Relaxed crystal structures

Ta2P (Pnnm), relaxed in r2SCAN:
{"group": "Pnnm", "cell": {"a": 11.573, "b": 14.433, "c": 3.406}, "sites": [["Ta", "4g", 0.0294, 0.1098, 0], ["Ta", "4g", 0.088, 0.5798, 0], ["Ta", "4g", 0.3049, 0.7056, 0], ["Ta", "4g", 0.3487, 0.4774, 0], ["Ta", "4g", 0.3789, 0.9228, 0], ["Ta", "4g", 0.4201, 0.2451, 0], ["P", "4g", 0.076, 0.295, 0], ["P", "4g", 0.1851, 0.8487, 0], ["P", "4g", 0.2548, 0.084, 0]]}

TaP (I41md), relaxed in r2SCAN:
{"group": "I4_1md", "cell": {"a": 3.324, "c": 11.391}, "sites": [["Ta", "4a", 0, 0, 0], ["P", "4a", 0, 0, 0.4168]]}

Zr7ZnP8 (Fm-3m), relaxed in r2SCAN:
{"group": "Fm-3m", "cell": {"a": 10.574}, "sites": [["Zn", "4a", 0, 0, 0], ["Zr", "4b", 0.5, 0.5, 0.5], ["Zr", "24d", 0, 0.25, 0.25], ["P", "24e", 0.2458, 0, 0], ["P", "8c", 0.25, 0.25, 0.25]]}

Li3Cu2P2 (P-4m2), relaxed in r2SCAN:
{"group": "P-4m2", "cell": {"a": 3.948, "c": 5.703}, "sites": [["P", "1a", 0, 0, 0], ["P", "1c", 0.5, 0.5, 0.5], ["Li", "1b", 0.5, 0.5, 0], ["Cu", "2g", 0, 0.5, 0.2672], ["Li", "2g", 0, 0.5, 0.725]]}

LiMg2Pt2P2 (P-4m2), relaxed in r2SCAN:
{"group": "P-4m2", "cell": {"a": 4.206, "c": 6.109}, "sites": [["Pt", "1a", 0, 0, 0], ["Pt", "1c", 0.5, 0.5, 0.5], ["Li", "1b", 0.5, 0.5, 0], ["P", "2g", 0, 0.5, 0.252], ["Mg", "2g", 0, 0.5, 0.7285]]}

Li4Cu3AlP4 (P-43m), relaxed in r2SCAN:
{"group": "P-43m", "cell": {"a": 5.565}, "sites": [["Al", "1a", 0, 0, 0], ["Cu", "3c", 0, 0.5, 0.5], ["Li", "1b", 0.5, 0.5, 0.5], ["Li", "3d", 0.5, 0, 0], ["P", "4e", 0.2512, 0.2512, 0.2512]]}

Li3Cu2P2 (P3m1), relaxed in r2SCAN:
{"group": "P3m1", "cell": {"a": 3.895, "c": 7.986}, "sites": [["Cu", "1a", 0, 0, 0.245], ["Cu", "1a", 0, 0, 0.7595], ["P", "1b", "1/3", "2/3", 0.2672], ["P", "1c", "2/3", "1/3", 0.7536], ["Li", "1b", "1/3", "2/3", 0.5929], ["Li", "1c", "2/3", "1/3", 0.4111], ["Li", "1b", "1/3", "2/3", 0.9562]]}

Li3Cu2P2 (R-3m), relaxed in r2SCAN:
{"group": "R-3m", "cell": {"a": 3.886, "c": 23.057}, "sites": [["Li", "3a", 0, 0, 0], ["Li", "6c", 0, 0, 0.1356], ["Cu", "6c", 0, 0, 0.4112], ["P", "6c", 0, 0, 0.2516]]}

Li3Cu2P2 (P63mc), relaxed in r2SCAN:
{"group": "P6_3mc", "cell": {"a": 3.872, "c": 15.615}, "sites": [["Cu", "2b", "1/3", "2/3", 0], ["P", "2a", 0, 0, 0.0032], ["Li", "2b", "1/3", "2/3", 0.5863], ["Li", "2b", "1/3", "2/3", 0.1842], ["P", "2b", "1/3", "2/3", 0.7607], ["Cu", "2a", 0, 0, 0.2693], ["Li", "2b", "1/3", "2/3", 0.3826]]}

NaLi2Cu2P2 (P63mc), relaxed in r2SCAN:
{"group": "P6_3mc", "cell": {"a": 3.894, "c": 16.872}, "sites": [["Cu", "2b", "1/3", "2/3", 0], ["P", "2a", 0, 0, 0.0004], ["Li", "2b", "1/3", "2/3", 0.5774], ["Li", "2b", "1/3", "2/3", 0.1675], ["P", "2b", "1/3", "2/3", 0.7389], ["Cu", "2a", 0, 0, 0.2406], ["Na", "2b", "1/3", "2/3", 0.3695]]}

NaCuP (P63/mmc), relaxed in r2SCAN:
{"group": "P6_3/mmc", "cell": {"a": 3.837, "c": 8.752}, "sites": [["Na", "2a", 0, 0, 0], ["Cu", "2c", "1/3", "2/3", 0.25], ["P", "2d", "1/3", "2/3", 0.75]]}

Li6Cu4P5 (I-4), relaxed in PBEsol:
{"group": "I-4", "cell": {"a": 8.732, "c": 5.512}, "sites": [["Li", "2a", 0, 0, 0], ["Li", "2b", 0, 0, 0.5], ["Li", "8g", 0.4098, 0.2091, 0.5081], ["Cu", "8g", 0.4015, 0.1991, 0.0011], ["P", "8g", 0.2125, 0.1076, 0.2709], ["P", "2c", 0, 0.5, 0.25]]}

Li3Cu2P2 (P-4m2), relaxed in PBEsol:
{"group": "P-4m2", "cell": {"a": 3.918, "c": 5.663}, "sites": [["P", "1a", 0, 0, 0], ["P", "1c", 0.5, 0.5, 0.5], ["Li", "1b", 0.5, 0.5, 0], ["Cu", "2g", 0, 0.5, 0.2669], ["Li", "2g", 0, 0.5, 0.7255]]}

Li18Cu12P13 (R3), relaxed in r2SCAN:
{"group": "R3", "cell": {"a": 14.257, "c": 9.725}, "sites": [["Li", "3a", 0, 0, 0], ["Cu", "9b", 0.0861, 0.3115, -0.0092], ["Cu", "9b", 0.3096, 0.2367, -0.0127], ["Cu", "9b", 0.1557, 0.6161, -0.0167], ["Cu", "9b", 0.5397, 0.1484, -0.0183], ["P", "3a", 0, 0, 0.2532], ["P", "9b", 0.0748, 0.3071, 0.2316], ["P", "9b", 0.3031, 0.2289, 0.2356], ["P", "9b", 0.1555, 0.6163, 0.2471], ["P", "9b", 0.5272, 0.1449, 0.2311], ["Li", "3a", 0, 0, 0.4866], ["Li", "9b", 0.0789, 0.2956, 0.4733], ["Li", "9b", 0.3055, 0.2305, 0.4862], ["Li", "9b", 0.1512, 0.6246, 0.5039], ["Li", "9b", 0.5447, 0.1632, 0.4882], ["Li", "3a", 0, 0, 0.7406], ["Li", "9b", 0.0756, 0.3079, 0.7352]]}
